Relaxed surfaces of AgPdMg3P3O12 (C2/c)

Miller indices refer to the conventional cell with roughly a = 11.7 Å, b = 12.4 Å, c = 6.5 Å, beta = 113.5°. A slab's termination, or an adsorbate's site, needn't be the most stable one. Unless it was free, the lattice is the bulk crystal's, which may come from another functional.

A (110) slab with CO added as an adsorbate (4 Ag, 1 C, 12 Mg, 49 O, 12 P and 4 Pd atoms), relaxed in r2SCAN+rVV10 with the first 42 atoms held:
82
Lattice="6.4356 0 0 2.3814 8.2985 0 0 0 30.8309" pbc="T T F"
O 5.633 4.035 6.107
O 3.068 4.089 6.05
Ag 2.935 7.161 6.446
Mg 7.559 4.196 6.549
P 4.343 4.271 6.89
O 6.022 0.924 7.383
O 4.37 5.682 7.52
O 7.824 5.778 7.591
O 2.036 0.608 7.958
O 1.064 2.933 8.019
O 4.277 3.182 8.074
Mg 4.114 1.134 8.238
P 0.755 1.422 8.222
O 6.482 7.472 8.782
P 7.65 6.481 8.922
Mg 4.53 7.01 9.013
O 2.486 7.233 9.331
O 6.812 1.493 9.745
Pd 7.187 3.45 9.984
Pd 4.012 3.558 10.082
O 7.334 5.465 10.064
O 3.903 1.539 10.206
O 4.398 5.528 10.327
O 4.623 8.129 10.89
Mg 0.209 0.013 11.124
P 3.508 0.549 11.354
O 7.053 7.852 11.55
P 3.994 5.579 11.834
O 7.091 3.72 11.997
O 3.577 4.077 11.983
Mg 7.216 5.835 12.1
O 2.793 6.482 12.111
O 3.296 1.277 12.688
O 6.524 1.309 12.66
O 5.201 5.952 12.691
P 6.728 2.744 13.164
Mg 3.427 3.029 13.689
O 5.467 3.294 13.833
Ag 3.966 8.202 14.081
Ag 4.851 0.097 14.249
O 1.456 2.731 14.178
O 7.361 5.568 14.153
O 3.351 5.004 14.496
Mg 5.39 5.274 14.64
P 2.09 5.555 15.165
O 3.617 2.353 15.648
O 5.526 7.03 15.642
O 2.298 6.991 15.664
O 6.029 1.826 16.223
Mg 1.603 2.47 16.24
O 5.239 4.228 16.346
O 1.727 4.579 16.332
P 4.826 2.725 16.502
O 1.767 0.454 16.785
P 5.316 7.76 16.975
Mg 8.613 8.29 17.2
O 4.198 0.186 17.435
O 4.433 2.779 18.013
O 4.929 6.77 18.125
Pd 4.819 4.751 18.245
O 1.479 2.838 18.292
Pd 1.624 4.856 18.343
O 1.993 6.807 18.555
O 6.343 1.053 19.006
Mg 4.317 1.283 19.329
P 1.167 1.813 19.426
O 2.357 0.853 19.573
P 8.099 6.894 20.092
Mg 4.746 7.184 20.094
O 4.592 5.13 20.258
O 7.759 5.38 20.298
O 6.824 7.71 20.373
O 0.957 2.507 20.767
O 4.496 2.635 20.811
O 2.862 7.343 20.892
P 4.504 4.057 21.431
Mg 1.293 4.123 21.757
Ag 5.857 1.453 22.149
O 3.211 4.277 22.211
O 5.777 4.211 22.289
C 5.939 0.063 23.557
O 8.361 7.458 24.234

A (110) slab (4 Ag, 12 Mg, 48 O, 12 P and 4 Pd atoms), relaxed in r2SCAN+rVV10 with the first 42 atoms held:
80
Lattice="6.4356 0 0 2.3814 8.2985 0 0 0 30.8309" pbc="T T F"
O 5.633 4.035 6.107
O 3.068 4.089 6.05
Ag 2.935 7.161 6.446
Mg 7.559 4.196 6.549
P 4.343 4.271 6.89
O 6.022 0.924 7.383
O 4.37 5.682 7.52
O 7.824 5.778 7.591
O 2.036 0.608 7.958
O 1.064 2.933 8.019
O 4.277 3.182 8.074
Mg 4.114 1.134 8.238
P 0.755 1.422 8.222
O 6.482 7.472 8.782
P 7.65 6.481 8.922
Mg 4.53 7.01 9.013
O 2.486 7.233 9.331
O 6.812 1.493 9.745
Pd 7.187 3.45 9.984
Pd 4.012 3.558 10.082
O 7.334 5.465 10.064
O 3.903 1.539 10.206
O 4.398 5.528 10.327
O 4.623 8.129 10.89
Mg 0.209 0.013 11.124
P 3.508 0.549 11.354
O 7.053 7.852 11.55
P 3.994 5.579 11.834
O 7.091 3.72 11.997
O 3.577 4.077 11.983
Mg 7.216 5.835 12.1
O 2.793 6.482 12.111
O 3.296 1.277 12.688
O 6.524 1.309 12.66
O 5.201 5.952 12.691
P 6.728 2.744 13.164
Mg 3.427 3.029 13.689
O 5.467 3.294 13.833
Ag 3.966 8.202 14.081
Ag 4.851 0.097 14.249
O 1.456 2.731 14.178
O 7.361 5.568 14.153
O 3.35 5.009 14.5
Mg 5.389 5.273 14.643
P 2.089 5.559 15.168
O 3.615 2.354 15.644
O 5.522 7.027 15.645
O 2.292 6.995 15.67
O 6.023 1.824 16.222
Mg 1.6 2.471 16.233
O 1.725 4.585 16.336
O 5.241 4.228 16.351
P 4.823 2.727 16.5
O 1.764 0.454 16.782
P 5.309 7.757 16.978
Mg 8.608 8.292 17.209
O 4.194 0.177 17.441
O 4.419 2.778 18.008
O 4.915 6.768 18.127
O 1.481 2.843 18.268
Pd 4.804 4.749 18.252
Pd 1.626 4.858 18.35
O 2.003 6.814 18.589
O 6.331 1.074 19.004
Mg 4.288 1.299 19.323
P 1.168 1.827 19.411
O 2.335 0.837 19.55
P 8.061 6.886 20.112
Mg 4.702 7.174 20.095
O 4.54 5.128 20.262
O 7.75 5.376 20.315
O 6.781 7.702 20.375
O 0.993 2.53 20.743
O 4.444 2.628 20.815
O 2.794 7.385 20.95
P 4.473 4.039 21.445
Mg 1.258 4.112 21.785
Ag 5.884 1.149 21.888
O 3.183 4.276 22.229
O 5.75 4.218 22.283

A (110) slab (4 Ag, 12 Mg, 48 O, 12 P and 4 Pd atoms), relaxed in HSE06+D4 with the first 42 atoms held:
80
Lattice="6.4356 0 0 2.3814 8.2985 0 0 0 30.8309" pbc="T T F"
O 5.633 4.035 6.107
O 3.068 4.089 6.05
Ag 2.935 7.161 6.446
Mg 7.559 4.196 6.549
P 4.343 4.271 6.89
O 6.022 0.924 7.383
O 4.37 5.682 7.52
O 7.824 5.778 7.591
O 2.036 0.608 7.958
O 1.064 2.933 8.019
O 4.277 3.182 8.074
Mg 4.114 1.134 8.238
P 0.755 1.422 8.222
O 6.482 7.472 8.782
P 7.65 6.481 8.922
Mg 4.53 7.01 9.013
O 2.486 7.233 9.331
O 6.812 1.493 9.745
Pd 7.187 3.45 9.984
Pd 4.012 3.558 10.082
O 7.334 5.465 10.064
O 3.903 1.539 10.206
O 4.398 5.528 10.327
O 4.623 8.129 10.89
Mg 0.209 0.013 11.124
P 3.508 0.549 11.354
O 7.053 7.852 11.55
P 3.994 5.579 11.834
O 7.091 3.72 11.997
O 3.577 4.077 11.983
Mg 7.216 5.835 12.1
O 2.793 6.482 12.111
O 3.296 1.277 12.688
O 6.524 1.309 12.66
O 5.201 5.952 12.691
P 6.728 2.744 13.164
Mg 3.427 3.029 13.689
O 5.467 3.294 13.833
Ag 3.966 8.202 14.081
Ag 4.851 0.097 14.249
O 1.456 2.731 14.178
O 7.361 5.568 14.153
O 3.346 5.006 14.494
Mg 5.389 5.27 14.634
P 2.089 5.554 15.159
O 3.62 2.359 15.64
O 5.518 7.029 15.627
O 2.292 6.985 15.657
O 6.024 1.829 16.214
Mg 1.604 2.468 16.226
O 5.239 4.228 16.336
O 1.732 4.585 16.326
P 4.828 2.73 16.486
O 1.764 0.446 16.766
P 5.308 7.752 16.956
Mg 8.607 8.288 17.185
O 4.189 0.171 17.415
O 4.434 2.788 17.991
O 4.921 6.752 18.091
Pd 4.809 4.745 18.217
O 1.485 2.843 18.259
Pd 1.626 4.85 18.317
O 1.989 6.795 18.538
O 6.341 1.065 18.972
Mg 4.294 1.297 19.288
P 1.174 1.813 19.384
O 2.342 0.829 19.518
Mg 4.705 7.163 20.047
P 8.063 6.87 20.058
O 4.548 5.109 20.205
O 7.755 5.361 20.258
O 6.79 7.682 20.333
O 0.998 2.502 20.719
O 4.464 2.619 20.782
O 2.8 7.36 20.886
P 4.484 4.034 21.393
Mg 1.266 4.103 21.724
Ag 5.885 1.127 21.88
O 5.756 4.229 22.228
O 3.192 4.267 22.169

A (110) slab with CO added as an adsorbate (4 Ag, 1 C, 12 Mg, 49 O, 12 P and 4 Pd atoms), relaxed in HSE06+D4 with the first 42 atoms held:
82
Lattice="6.4356 0 0 2.3814 8.2985 0 0 0 30.8309" pbc="T T F"
O 5.633 4.035 6.107
O 3.068 4.089 6.05
Ag 2.935 7.161 6.446
Mg 7.559 4.196 6.549
P 4.343 4.271 6.89
O 6.022 0.924 7.383
O 4.37 5.682 7.52
O 7.824 5.778 7.591
O 2.036 0.608 7.958
O 1.064 2.933 8.019
O 4.277 3.182 8.074
Mg 4.114 1.134 8.238
P 0.755 1.422 8.222
O 6.482 7.472 8.782
P 7.65 6.481 8.922
Mg 4.53 7.01 9.013
O 2.486 7.233 9.331
O 6.812 1.493 9.745
Pd 7.187 3.45 9.984
Pd 4.012 3.558 10.082
O 7.334 5.465 10.064
O 3.903 1.539 10.206
O 4.398 5.528 10.327
O 4.623 8.129 10.89
Mg 0.209 0.013 11.124
P 3.508 0.549 11.354
O 7.053 7.852 11.55
P 3.994 5.579 11.834
O 7.091 3.72 11.997
O 3.577 4.077 11.983
Mg 7.216 5.835 12.1
O 2.793 6.482 12.111
O 3.296 1.277 12.688
O 6.524 1.309 12.66
O 5.201 5.952 12.691
P 6.728 2.744 13.164
Mg 3.427 3.029 13.689
O 5.467 3.294 13.833
Ag 3.966 8.202 14.081
Ag 4.851 0.097 14.249
O 1.456 2.731 14.178
O 7.361 5.568 14.153
O 3.347 5.004 14.493
Mg 5.389 5.272 14.635
P 2.09 5.553 15.157
O 3.62 2.364 15.649
O 5.522 7.035 15.627
O 2.296 6.985 15.652
O 6.027 1.837 16.221
Mg 1.607 2.475 16.235
O 5.236 4.234 16.338
O 1.732 4.584 16.325
P 4.829 2.735 16.495
O 1.768 0.452 16.771
P 5.314 7.761 16.957
Mg 8.611 8.288 17.183
O 4.193 0.184 17.415
O 4.442 2.795 18.002
O 4.932 6.761 18.093
Pd 4.818 4.754 18.217
O 1.48 2.847 18.284
Pd 1.621 4.854 18.316
O 1.979 6.795 18.516
O 6.351 1.056 18.983
Mg 4.319 1.289 19.304
P 1.172 1.812 19.405
O 2.36 0.854 19.545
P 8.093 6.884 20.047
Mg 4.74 7.182 20.05
O 4.59 5.123 20.211
O 7.756 5.373 20.249
O 6.824 7.698 20.334
O 0.966 2.496 20.746
O 4.496 2.639 20.787
O 2.857 7.326 20.842
P 4.504 4.062 21.389
Mg 1.292 4.123 21.706
Ag 5.845 1.441 22.128
O 5.774 4.229 22.243
O 3.211 4.285 22.164
C 5.946 0.018 23.548
O 8.381 7.424 24.225
